Relaxed structures from a DFT study of N in place of O at the 180° domain wall on (010) in polar orthorhombic (Pca21) HfO2

They can include metastable forms and reference structures, such as a clean host or a free molecule. Learned potentials proposed many of the starting structures, and made any amorphous part.

The defect with the wall at one place (Hf72NO143, charge -1), relaxed in r2SCAN+rVV10:
216
Lattice="5.0761 5.1789 0 -5.0761 5.1789 0 -0.0003 0.0001 44.8924" pbc="T T T"
O -1.3 1.529 -0.003
O 1.262 3.746 0.006
O -1.276 4.023 0.008
O 3.8 4.023 0.008
O -3.839 6.24 -0.002
O 1.237 6.24 -0.002
O -1.3 6.708 -0.003
O 1.262 8.925 0.006
Hf 0.05 2.505 1.19
Hf -2.488 5.266 1.19
Hf 2.589 5.266 1.19
Hf 0.05 7.684 1.19
O 1.795 1.876 2.202
O -0.743 5.897 2.203
O 4.333 5.897 2.203
O 1.795 7.055 2.202
O -0.825 3.339 2.802
O -3.363 4.434 2.802
O 1.713 4.434 2.802
O -0.825 8.517 2.802
Hf -2.569 2.743 3.842
Hf 2.507 2.743 3.842
Hf -0.031 5.03 3.842
Hf -0.031 10.209 3.843
O -1.284 1.391 4.807
O -3.823 6.382 4.807
O 1.254 6.382 4.807
O -1.284 6.57 4.807
O 1.255 3.802 5.198
O -1.283 3.972 5.198
O 3.793 3.972 5.198
O 1.255 8.981 5.198
Hf -0.018 2.43 6.162
Hf -2.556 5.344 6.161
Hf 2.521 5.343 6.161
Hf -0.018 7.609 6.162
O 1.818 1.909 7.134
O -0.721 5.865 7.134
O 4.356 5.865 7.134
O 1.817 7.088 7.134
O -0.724 3.277 7.844
O -3.262 4.497 7.844
O 1.814 4.497 7.844
O -0.724 8.456 7.844
Hf -2.559 2.754 8.826
Hf 2.517 2.754 8.826
Hf -0.021 5.02 8.826
Hf -0.021 10.199 8.826
O -1.284 1.383 9.781
O -3.822 6.392 9.781
O 1.254 6.392 9.781
O -1.284 6.562 9.78
O 1.247 3.794 10.172
O -1.291 3.98 10.172
O 3.785 3.98 10.172
O 1.247 8.973 10.172
Hf -0.035 2.442 11.146
Hf -2.573 5.333 11.145
Hf 2.503 5.333 11.145
Hf -0.035 7.621 11.145
O 1.715 1.851 12.173
O -0.823 5.924 12.173
O 4.254 5.924 12.173
O 1.716 7.03 12.173
O -0.753 3.307 12.779
O -3.292 4.468 12.778
O 1.784 4.468 12.778
O -0.753 8.486 12.778
Hf -2.501 2.68 13.799
Hf 2.575 2.68 13.799
Hf 0.037 5.096 13.799
Hf 0.037 10.275 13.799
O -1.278 1.439 14.967
O 1.219 3.653 14.984
O -1.32 4.123 14.984
O 3.756 4.123 14.984
O -3.815 6.337 14.966
O 1.261 6.337 14.966
O -1.278 6.618 14.966
O 1.218 8.832 14.984
Hf -0.111 2.676 16.207
Hf -2.649 5.101 16.207
Hf 2.428 5.101 16.207
Hf -0.111 7.855 16.207
O -1.842 3.322 17.193
O 3.234 3.322 17.192
O 0.696 4.456 17.192
O 0.696 9.634 17.193
O 0.831 1.82 17.76
O -1.706 5.959 17.758
O 3.37 5.957 17.76
O 0.833 6.999 17.759
Hf 0.004 0.154 18.853
Hf 0.005 5.336 18.851
Hf -2.534 7.623 18.852
Hf 2.542 7.621 18.852
O 1.245 3.79 19.787
O -1.293 3.99 19.785
O 3.783 3.989 19.788
O 1.244 8.965 19.787
O -1.272 1.383 20.176
O -3.81 6.394 20.174
O 1.266 6.394 20.176
O -1.271 6.563 20.173
Hf -0.013 2.76 21.17
Hf -2.548 5.019 21.172
Hf 2.526 5.02 21.174
Hf -0.01 7.933 21.177
O -1.856 3.266 22.107
O -4.39 4.509 22.105
O 0.684 4.509 22.111
O -1.853 8.449 22.107
O 0.713 1.908 22.822
O -1.813 5.876 22.819
O 3.253 5.871 22.832
O 0.719 7.085 22.833
Hf 0.017 0.168 23.832
Hf 0.019 5.345 23.846
Hf -2.52 7.602 23.835
Hf 2.565 7.608 23.845
O 1.289 3.819 24.746
O 3.822 3.948 24.739
O -1.28 3.976 24.732
O 1.273 8.99 24.738
O -3.778 6.393 25.135
O -1.243 1.353 25.181
O 1.299 6.414 25.172
O -1.246 6.545 25.171
Hf -2.531 5.019 26.138
Hf 2.562 5.003 26.129
Hf 0.03 7.935 26.138
Hf 0.032 2.744 26.179
O -1.866 3.252 27.055
O -4.368 4.482 27.068
O 0.701 4.55 27.056
O -1.809 8.445 27.073
N 0.72 1.913 27.842
O -1.767 5.834 27.817
O 0.729 7.106 27.838
O 3.208 5.822 27.851
Hf -2.541 7.567 28.75
Hf 0.054 0.215 28.77
Hf 0.064 5.356 28.792
Hf 2.603 7.595 28.787
O -3.741 3.833 29.722
O 1.327 3.846 29.741
O -1.208 3.934 29.722
O 3.855 3.938 29.747
O -1.229 1.349 30.183
O -3.753 6.41 30.234
O 1.322 6.426 30.169
O -1.22 6.51 30.168
Hf 0.057 2.756 31.067
Hf -2.482 4.998 31.074
Hf 2.594 4.998 31.066
Hf 0.038 7.947 31.051
O -1.804 3.257 32.065
O -4.344 4.491 32.072
O 0.726 4.498 32.066
O -1.81 8.439 32.075
O 0.693 1.926 32.821
O -1.84 5.839 32.815
O 3.24 5.838 32.813
O 0.699 7.098 32.8
Hf 0.022 0.167 33.736
Hf 0.022 5.35 33.734
Hf -2.518 7.594 33.742
Hf 2.557 7.592 33.732
O 1.298 3.815 34.709
O -1.241 3.948 34.706
O 3.836 3.949 34.711
O 1.298 8.991 34.709
O -1.261 1.364 35.135
O -3.797 6.397 35.137
O 1.279 6.399 35.131
O -1.258 6.543 35.135
Hf 0.021 2.755 36.04
Hf -2.515 5.006 36.041
Hf 2.56 5.009 36.042
Hf 0.022 7.934 36.042
O -1.821 3.272 37.045
O -4.359 4.491 37.045
O 0.715 4.492 37.044
O -1.822 8.452 37.045
O 0.687 1.913 37.766
O -1.85 5.851 37.765
O 3.226 5.851 37.766
O 0.69 7.091 37.765
Hf -0.006 0.162 38.708
Hf -0.006 5.341 38.708
Hf -2.545 7.602 38.708
Hf 2.532 7.602 38.709
O 1.268 3.8 39.696
O -1.27 3.965 39.696
O 3.806 3.966 39.696
O 1.268 8.978 39.696
O -1.285 1.391 40.087
O -3.823 6.374 40.086
O 1.253 6.374 40.086
O -1.285 6.57 40.086
Hf 0.009 2.74 41.028
Hf -2.529 5.026 41.028
Hf 2.547 5.026 41.028
Hf 0.009 7.918 41.027
O -1.714 3.353 42.104
O -4.253 4.413 42.105
O 0.823 4.413 42.105
O -1.715 8.531 42.104
O 0.704 1.866 42.684
O -1.835 5.9 42.684
O 3.241 5.9 42.684
O 0.704 7.045 42.684
Hf 2.44 2.506 43.676
Hf -0.097 5.262 43.676
Hf 4.979 5.262 43.676
Hf 2.44 7.684 43.675

The defect with the wall at one place (Hf72NO143, charge -1), relaxed in r2SCAN+rVV10:
216
Lattice="5.0761 5.1789 0 -5.0761 5.1789 0 -0.0003 0.0001 44.8924" pbc="T T T"
O -1.268 1.529 0
O -3.806 6.235 -0.001
O 1.271 6.236 0
O -1.268 6.708 0
Hf 0.058 2.506 1.228
Hf -2.481 5.257 1.227
Hf 2.595 5.257 1.228
Hf 0.057 7.685 1.227
O 1.787 1.856 2.209
O -0.752 5.906 2.208
O 4.324 5.906 2.209
O 1.785 7.034 2.21
O -0.899 3.366 2.769
O -3.438 4.396 2.769
O 1.64 4.397 2.771
O -0.899 8.543 2.77
Hf -2.605 2.738 3.87
Hf 2.473 2.738 3.872
Hf -0.066 5.025 3.87
Hf -0.068 10.201 3.871
O -1.307 1.392 4.799
O -3.844 6.368 4.798
O 1.232 6.37 4.803
O -1.304 6.571 4.8
O 1.207 3.799 5.189
O -1.331 3.964 5.187
O 3.746 3.963 5.192
O 1.207 8.975 5.189
Hf -0.05 2.42 6.186
Hf -2.591 5.339 6.191
Hf 2.485 5.343 6.193
Hf -0.049 7.597 6.195
O 1.802 1.92 7.108
O -0.745 5.842 7.116
O 4.335 5.844 7.114
O 1.795 7.092 7.129
O -0.784 3.267 7.838
O -3.327 4.482 7.841
O 1.756 4.489 7.847
O -0.79 8.443 7.849
Hf -2.62 2.765 8.873
Hf 2.437 2.754 8.858
Hf -0.1 4.999 8.858
Hf -0.101 10.178 8.85
O 1.172 1.228 9.69
O -1.352 6.529 9.741
O 1.173 6.423 9.756
O 3.715 6.512 9.757
O 1.167 3.844 10.181
O -1.361 3.938 10.174
O 3.702 3.935 10.199
O 1.159 9.009 10.2
Hf 2.43 5.355 11.134
Hf -0.108 7.594 11.14
Hf -0.041 2.387 11.176
Hf -2.636 5.393 11.156
N 1.774 1.914 12.08
O -0.714 5.821 12.072
O 4.261 5.832 12.105
O 1.765 7.106 12.085
O -0.777 3.265 12.85
O -3.296 4.481 12.856
O 1.79 4.55 12.868
O -0.721 8.43 12.869
Hf 2.458 2.743 13.747
Hf -2.616 2.757 13.788
Hf -0.072 5.002 13.796
Hf -0.058 10.196 13.789
O 1.19 6.414 14.75
O -1.344 6.53 14.741
O 1.191 1.214 14.786
O 3.735 6.542 14.75
O 1.199 3.819 15.178
O -1.334 3.945 15.186
O 3.768 3.972 15.193
O 1.215 8.991 15.188
Hf -0.067 2.42 16.09
Hf -2.604 5.348 16.092
Hf 2.47 5.345 16.079
Hf -0.076 7.606 16.079
O 1.787 1.915 17.092
O -0.754 5.862 17.082
O 4.314 5.867 17.094
O 1.781 7.091 17.081
O -0.735 3.263 17.822
O -3.275 4.514 17.824
O 1.803 4.513 17.817
O -0.733 8.438 17.823
Hf -2.592 2.76 18.751
Hf 2.487 2.765 18.757
Hf -0.052 5.012 18.753
Hf -0.054 10.19 18.756
O -1.329 1.367 19.726
O -3.867 6.408 19.725
O 1.21 6.408 19.723
O -1.328 6.545 19.723
O 1.226 3.816 20.147
O -1.312 3.961 20.146
O 3.764 3.961 20.149
O 1.226 8.992 20.148
Hf -0.055 2.426 21.06
Hf -2.593 5.348 21.059
Hf 2.483 5.35 21.061
Hf -0.054 7.603 21.06
O 1.788 1.908 22.058
O -0.75 5.866 22.058
O 4.326 5.867 22.06
O 1.787 7.086 22.06
O -0.727 3.267 22.78
O -3.265 4.507 22.78
O 1.811 4.507 22.78
O -0.727 8.446 22.78
Hf -2.572 2.756 23.727
Hf 2.505 2.756 23.727
Hf -0.034 5.017 23.727
Hf -0.034 10.196 23.727
O -1.308 1.38 24.71
O -3.846 6.393 24.71
O 1.231 6.393 24.71
O -1.308 6.559 24.71
O 1.242 3.789 25.101
O -1.296 3.984 25.101
O 3.78 3.984 25.101
O 1.242 8.968 25.101
Hf -0.051 2.44 26.046
Hf -2.589 5.332 26.047
Hf 2.487 5.332 26.046
Hf -0.051 7.619 26.046
O 1.675 1.83 27.116
O -0.863 5.942 27.116
O 4.213 5.942 27.116
O 1.675 7.009 27.116
O -0.751 3.312 27.699
O -3.289 4.46 27.7
O 1.787 4.46 27.7
O -0.751 8.491 27.699
Hf -2.49 2.675 28.695
Hf 2.586 2.675 28.695
Hf 0.047 5.096 28.695
Hf 0.047 10.275 28.696
O -1.306 1.433 29.911
O 1.248 3.651 29.905
O -1.29 4.119 29.906
O 3.786 4.119 29.906
O -3.844 6.337 29.912
O 1.232 6.337 29.912
O -1.306 6.612 29.911
O 1.248 8.83 29.905
Hf -0.101 2.676 31.101
Hf -2.639 5.093 31.101
Hf 2.437 5.093 31.101
Hf -0.101 7.855 31.101
O -1.846 3.305 32.11
O 3.23 3.305 32.11
O 0.692 4.463 32.11
O 0.692 9.642 32.11
O 0.778 1.84 32.708
O -1.76 5.928 32.708
O 3.316 5.928 32.708
O 0.778 7.019 32.707
Hf -0.019 0.151 33.753
Hf -0.019 5.33 33.753
Hf -2.557 7.617 33.753
Hf 2.519 7.617 33.753
O 1.232 3.789 34.714
O -1.306 3.979 34.714
O 3.77 3.979 34.715
O 1.232 8.968 34.714
O -1.305 1.379 35.105
O -3.843 6.389 35.105
O 1.233 6.389 35.105
O -1.304 6.558 35.105
Hf -0.034 2.751 36.072
Hf -2.572 5.016 36.073
Hf 2.504 5.016 36.072
Hf -0.034 7.93 36.072
O -1.871 3.271 37.041
O 3.205 3.271 37.041
O 0.668 4.496 37.041
O 0.668 9.675 37.041
O 0.673 1.903 37.752
O -1.865 5.864 37.752
O 3.211 5.864 37.752
O 0.673 7.082 37.752
Hf -0.031 0.161 38.737
Hf -0.031 5.34 38.737
Hf -2.569 7.606 38.737
Hf 2.507 7.606 38.737
O 1.229 3.798 39.687
O -1.309 3.968 39.687
O 3.767 3.968 39.687
O 1.229 8.977 39.687
O -1.299 1.386 40.079
O -3.837 6.381 40.079
O 1.239 6.381 40.079
O -1.299 6.564 40.079
Hf -0.019 2.739 41.056
Hf -2.557 5.027 41.057
Hf 2.519 5.026 41.057
Hf -0.019 7.918 41.056
O -1.773 3.327 42.078
O -4.311 4.438 42.078
O 0.765 4.438 42.079
O -1.773 8.506 42.078
O 0.7 1.874 42.687
O -1.838 5.892 42.686
O 3.238 5.892 42.687
O 0.7 7.053 42.687
Hf 2.448 2.501 43.711
Hf -0.09 5.265 43.711
Hf 4.986 5.265 43.711
Hf 2.449 7.679 43.711
O 1.218 3.74 44.872
O -1.321 4.025 44.87
O 3.756 4.025 44.871
O 1.218 8.918 44.871

The defect with the wall at one place (Hf72NO143, charge -1), relaxed in r2SCAN+rVV10:
216
Lattice="5.0761 5.1789 0 -5.0761 5.1789 0 -0.0003 0.0001 44.8924" pbc="T T T"
O 1.262 6.24 -0.004
Hf 0.066 2.505 1.199
Hf -2.471 5.264 1.199
Hf 2.605 5.264 1.199
Hf 0.066 7.684 1.198
O 1.808 1.872 2.2
O -0.73 5.898 2.201
O 4.346 5.898 2.2
O 1.808 7.051 2.2
O -0.83 3.346 2.79
O -3.368 4.424 2.79
O 1.708 4.424 2.79
O -0.83 8.525 2.79
Hf -2.563 2.741 3.849
Hf 2.513 2.741 3.849
Hf -0.025 5.029 3.849
Hf -0.025 10.208 3.849
O -1.273 1.393 4.802
O -3.811 6.378 4.803
O 1.265 6.378 4.803
O -1.273 6.571 4.803
O 1.257 3.801 5.191
O -1.281 3.97 5.191
O 3.795 3.97 5.191
O 1.257 8.98 5.191
Hf -0.011 2.429 6.169
Hf -2.549 5.342 6.169
Hf 2.528 5.342 6.169
Hf -0.01 7.607 6.169
O 1.825 1.909 7.129
O -0.713 5.862 7.129
O 4.363 5.862 7.129
O 1.825 7.088 7.129
O -0.725 3.279 7.839
O -3.264 4.493 7.839
O 1.813 4.493 7.839
O -0.725 8.458 7.838
Hf -2.558 2.752 8.834
Hf 2.518 2.753 8.834
Hf -0.02 5.02 8.834
Hf -0.02 10.199 8.834
O -1.278 1.383 9.775
O -3.817 6.389 9.774
O 1.26 6.389 9.775
O -1.278 6.562 9.774
O 1.243 3.795 10.167
O -1.295 3.978 10.167
O 3.781 3.978 10.166
O 1.243 8.973 10.166
Hf -0.034 2.441 11.154
Hf -2.572 5.332 11.153
Hf 2.505 5.332 11.154
Hf -0.034 7.62 11.153
O 1.725 1.856 12.162
O -0.814 5.917 12.163
O 4.261 5.918 12.165
O 1.722 7.034 12.165
O -0.761 3.308 12.776
O -3.301 4.465 12.774
O 1.775 4.466 12.775
O -0.763 8.487 12.774
Hf -2.511 2.681 13.808
Hf 2.565 2.682 13.808
Hf 0.027 5.095 13.808
Hf 0.028 10.27 13.808
O -3.802 6.33 14.947
O -1.265 6.625 14.95
O -1.267 1.444 14.955
O 1.199 3.651 14.985
O -1.34 4.128 14.982
O 3.737 4.126 14.983
O 1.271 6.33 14.956
O 1.199 8.826 14.982
Hf -0.123 2.674 16.218
Hf -2.659 5.107 16.22
Hf 2.418 5.104 16.222
Hf -0.118 7.845 16.223
O -1.84 3.332 17.197
O 3.24 3.337 17.197
O 0.701 4.443 17.203
O 0.701 9.62 17.192
O 0.867 1.798 17.725
O -1.663 5.981 17.73
O 3.399 5.976 17.745
O 0.866 6.982 17.747
Hf 0.01 0.149 18.85
Hf 0.012 5.329 18.865
Hf -2.527 7.618 18.853
Hf 2.559 7.625 18.866
O 1.264 3.788 19.791
O -1.309 4.01 19.776
O 3.797 3.979 19.783
O 1.246 8.959 19.781
O -3.797 6.377 20.134
O -1.264 1.369 20.186
O 1.278 6.397 20.18
O -1.266 6.564 20.175
Hf 0.01 2.74 21.213
Hf -2.556 5.029 21.176
Hf 2.541 5.009 21.165
Hf 0.008 7.927 21.173
O -1.871 3.261 22.095
O -4.376 4.472 22.106
O 0.696 4.542 22.097
O -1.814 8.452 22.113
O -1.756 5.844 22.836
N 0.732 1.899 22.856
O 3.213 5.831 22.873
O 0.736 7.098 22.86
Hf 0.046 0.214 23.801
Hf 0.058 5.355 23.826
Hf -2.547 7.568 23.782
Hf 2.594 7.597 23.819
O -3.751 3.832 24.755
O 1.318 3.842 24.773
O -1.217 3.938 24.756
O 3.846 3.94 24.78
O -1.238 1.352 25.211
O 1.313 6.425 25.199
O -1.229 6.512 25.197
O -3.763 6.411 25.262
Hf 0.05 2.756 26.102
Hf -2.49 5 26.108
Hf 2.587 4.998 26.1
Hf 0.03 7.947 26.086
O -1.812 3.258 27.096
O -4.352 4.492 27.103
O 0.719 4.5 27.098
O -1.818 8.439 27.107
O -1.842 5.84 27.846
O 3.238 5.838 27.843
O 0.697 7.099 27.832
O 0.691 1.926 27.852
Hf 0.02 0.169 28.771
Hf 0.021 5.351 28.768
Hf -2.519 7.594 28.776
Hf 2.555 7.592 28.767
O 1.297 3.817 29.739
O -1.242 3.947 29.735
O 3.835 3.948 29.741
O 1.297 8.993 29.739
O -1.26 1.362 30.167
O -3.796 6.399 30.169
O 1.28 6.402 30.163
O -1.257 6.54 30.168
Hf 0.02 2.756 31.073
Hf -2.516 5.005 31.074
Hf 2.559 5.008 31.075
Hf 0.021 7.936 31.075
O -1.832 3.265 32.067
O -4.37 4.498 32.068
O 0.705 4.499 32.067
O -1.832 8.444 32.068
O 0.688 1.918 32.802
O -1.849 5.846 32.802
O 3.227 5.845 32.803
O 0.69 7.096 32.801
Hf 0.007 0.168 33.744
Hf 0.007 5.347 33.744
Hf -2.532 7.595 33.743
Hf 2.545 7.595 33.744
O 1.28 3.813 34.704
O -1.258 3.951 34.705
O 3.818 3.951 34.705
O 1.28 8.992 34.705
O -1.269 1.365 35.128
O -3.807 6.399 35.128
O 1.269 6.399 35.128
O -1.269 6.544 35.128
Hf 0.009 2.755 36.049
Hf -2.529 5.009 36.049
Hf 2.547 5.009 36.049
Hf 0.009 7.934 36.049
O -1.835 3.27 37.038
O -4.373 4.494 37.038
O 0.703 4.494 37.038
O -1.835 8.449 37.038
O 0.686 1.912 37.761
O -1.852 5.853 37.76
O 3.224 5.853 37.761
O 0.686 7.091 37.76
Hf -0.007 0.162 38.716
Hf -0.007 5.341 38.716
Hf -2.546 7.602 38.716
Hf 2.531 7.602 38.716
O 1.263 3.8 39.689
O -1.275 3.965 39.689
O 3.802 3.965 39.689
O 1.263 8.979 39.689
O -1.281 1.388 40.081
O -3.819 6.377 40.081
O 1.257 6.378 40.081
O -1.281 6.566 40.081
Hf 0.009 2.74 41.034
Hf -2.529 5.026 41.035
Hf 2.547 5.026 41.035
Hf 0.009 7.919 41.034
O -1.729 3.341 42.089
O -4.267 4.425 42.09
O 0.809 4.425 42.09
O -1.728 8.52 42.089
O 0.712 1.871 42.683
O -1.826 5.894 42.684
O 3.25 5.894 42.684
O 0.712 7.05 42.683
Hf -0.082 0.085 43.686
Hf -0.081 5.264 43.686
Hf -2.62 7.682 43.686
Hf 2.456 7.682 43.685
O -1.276 1.528 44.887
O 1.26 3.746 44.886
O -1.278 4.021 44.887
O 3.798 4.021 44.887
O -3.814 6.24 44.888
O -1.276 6.707 44.887
O 1.26 8.925 44.886

The defect with the wall at one place (Hf72NO143, charge -1), relaxed in r2SCAN+rVV10:
216
Lattice="5.0761 5.1789 0 -5.0761 5.1789 0 -0.0003 0.0001 44.8924" pbc="T T T"
O -1.292 1.53 0
O 1.248 3.75 0
O -1.29 4.022 0
O 3.786 4.022 0
O -3.83 6.242 -0.001
O 1.246 6.242 -0.001
O -1.292 6.709 0
O 1.248 8.928 0
Hf 0.056 2.504 1.201
Hf -2.482 5.268 1.201
Hf 2.594 5.268 1.201
Hf 0.056 7.683 1.201
O 1.803 1.876 2.204
O -0.735 5.895 2.204
O 4.341 5.896 2.204
O 1.803 7.055 2.204
O -0.826 3.344 2.799
O -3.364 4.427 2.799
O 1.712 4.427 2.799
O -0.826 8.523 2.799
Hf -2.561 2.742 3.853
Hf 2.516 2.742 3.853
Hf -0.022 5.03 3.853
Hf -0.022 10.209 3.853
O -1.268 1.392 4.806
O -3.806 6.38 4.806
O 1.271 6.38 4.806
O -1.268 6.571 4.806
O 1.264 3.804 5.198
O -1.274 3.968 5.198
O 3.803 3.968 5.198
O 1.265 8.983 5.198
Hf 0.001 2.426 6.171
Hf -2.537 5.346 6.171
Hf 2.539 5.346 6.171
Hf 0.001 7.605 6.171
O 1.848 1.916 7.127
O -0.69 5.856 7.127
O 4.386 5.856 7.127
O 1.849 7.095 7.127
O -0.701 3.275 7.849
O -3.239 4.497 7.849
O 1.837 4.497 7.849
O -0.701 8.454 7.849
Hf -2.541 2.758 8.838
Hf 2.535 2.758 8.838
Hf -0.003 5.014 8.838
Hf -0.003 10.193 8.838
O -1.26 1.371 9.761
O -3.798 6.402 9.761
O 1.278 6.402 9.761
O -1.26 6.549 9.76
O 1.266 3.817 10.182
O -1.272 3.955 10.182
O 3.804 3.956 10.181
O 1.266 8.995 10.182
Hf 0.005 2.422 11.145
Hf -2.534 5.351 11.145
Hf 2.542 5.35 11.144
Hf 0.004 7.6 11.144
O 1.858 1.919 12.091
O -0.681 5.853 12.09
O 4.394 5.854 12.091
O 1.855 7.096 12.092
O -0.687 3.274 12.818
O -3.226 4.497 12.816
O 1.85 4.498 12.817
O -0.689 8.452 12.816
Hf -2.529 2.753 13.812
Hf 2.548 2.755 13.814
Hf 0.01 5.018 13.812
Hf 0.007 10.194 13.812
O -1.245 1.378 14.74
O -3.785 6.393 14.733
O 1.295 6.392 14.743
O -1.243 6.557 14.737
O 1.272 3.804 15.141
O -1.264 3.968 15.142
O 3.81 3.97 15.142
O 1.272 8.979 15.137
Hf 0.006 2.436 16.124
Hf -2.533 5.338 16.125
Hf 2.542 5.338 16.135
Hf 0.011 7.609 16.131
O 1.804 1.88 17.092
O -0.742 5.891 17.11
O 4.333 5.901 17.112
O 1.8 7.054 17.122
O -3.256 4.452 17.743
O -0.719 8.492 17.745
O -0.706 3.301 17.763
O 1.821 4.464 17.761
Hf -2.467 2.718 18.799
Hf 2.588 2.708 18.773
Hf 0.041 5.062 18.794
Hf 0.054 10.234 18.771
O -3.677 6.298 19.776
O -1.146 6.665 19.817
O -1.157 1.455 19.875
O 1.379 6.303 19.855
O 1.242 3.666 20.026
O -1.317 4.125 20.012
O 3.78 4.1 20.012
O 1.232 8.851 20.016
Hf -0.003 2.547 21.245
Hf -2.641 5.218 21.237
Hf 2.499 5.186 21.201
Hf -0.042 7.729 21.207
N 1.244 1.452 22.447
O -3.833 4.049 22.446
O 1.243 4.148 22.446
O -1.234 6.208 22.398
O 1.243 6.684 22.447
O -1.305 8.776 22.429
O -1.286 3.597 22.462
O 3.721 6.208 22.494
Hf 2.49 2.548 23.645
Hf -5.023 5.218 23.654
Hf -0.011 5.188 23.69
Hf 2.529 7.73 23.683
O 1.245 3.667 24.867
O -1.292 4.101 24.88
O 3.805 4.125 24.88
O 1.256 8.852 24.876
O 1.107 6.304 25.038
O -1.432 6.635 25.017
O 1.088 1.121 25.117
O -1.443 1.486 25.076
Hf -0.101 2.708 26.118
Hf -2.643 5.056 26.119
Hf 2.447 5.062 26.097
Hf -0.122 7.897 26.092
O -1.871 3.313 27.147
O 3.193 3.302 27.13
O 0.666 4.465 27.131
O 0.666 9.632 27.149
O 0.681 1.882 27.802
O -1.848 5.9 27.781
O 3.227 5.891 27.783
O 0.685 7.056 27.771
Hf -0.056 0.159 28.766
Hf -0.055 5.338 28.756
Hf -2.595 7.615 28.767
Hf 2.476 7.609 28.76
O 1.216 3.805 29.751
O -1.322 3.97 29.751
O 3.752 3.967 29.75
O 1.216 8.98 29.756
O 1.192 6.392 30.15
O -1.346 1.378 30.155
O -3.88 6.393 30.159
O -1.343 6.557 30.153
Hf -0.059 2.755 31.077
Hf -2.595 5.015 31.079
Hf 2.479 5.018 31.079
Hf -0.059 7.932 31.08
O -1.898 3.274 32.077
O 3.176 3.274 32.075
O 0.639 4.498 32.076
O 0.639 9.676 32.077
O 0.631 1.92 32.802
O -1.905 5.853 32.801
O 3.169 5.852 32.802
O 0.634 7.096 32.8
Hf -0.053 0.171 33.747
Hf -0.053 5.35 33.747
Hf -2.592 7.6 33.746
Hf 2.486 7.6 33.748
O 1.224 3.816 34.711
O -1.314 3.955 34.711
O 3.762 3.955 34.71
O 1.224 8.995 34.711
O -1.327 1.37 35.132
O -3.864 6.401 35.132
O 1.212 6.401 35.132
O -1.326 6.549 35.131
Hf -0.044 2.758 36.053
Hf -2.582 5.014 36.053
Hf 2.494 5.014 36.053
Hf -0.044 7.937 36.053
O -1.883 3.275 37.044
O 3.193 3.275 37.044
O 0.655 4.496 37.044
O 0.655 9.675 37.044
O 0.643 1.916 37.765
O -1.895 5.855 37.765
O 3.181 5.855 37.765
O 0.643 7.096 37.765
Hf -0.047 0.167 38.72
Hf -0.047 5.346 38.72
Hf -2.585 7.605 38.72
Hf 2.491 7.605 38.72
O 1.228 3.804 39.694
O -1.31 3.967 39.694
O 3.766 3.967 39.694
O 1.228 8.983 39.694
O -1.316 1.392 40.086
O -3.854 6.38 40.086
O 1.222 6.38 40.086
O -1.316 6.571 40.086
Hf -0.023 2.742 41.038
Hf -2.561 5.03 41.038
Hf 2.515 5.03 41.038
Hf -0.023 7.921 41.038
O -1.756 3.345 42.094
O -4.294 4.427 42.094
O 0.782 4.427 42.094
O -1.756 8.524 42.094
O 0.69 1.876 42.688
O -1.848 5.896 42.688
O 3.228 5.896 42.688
O 0.69 7.055 42.688
Hf 2.437 2.504 43.69
Hf -0.102 5.268 43.69
Hf 4.974 5.268 43.69
Hf 2.437 7.683 43.69
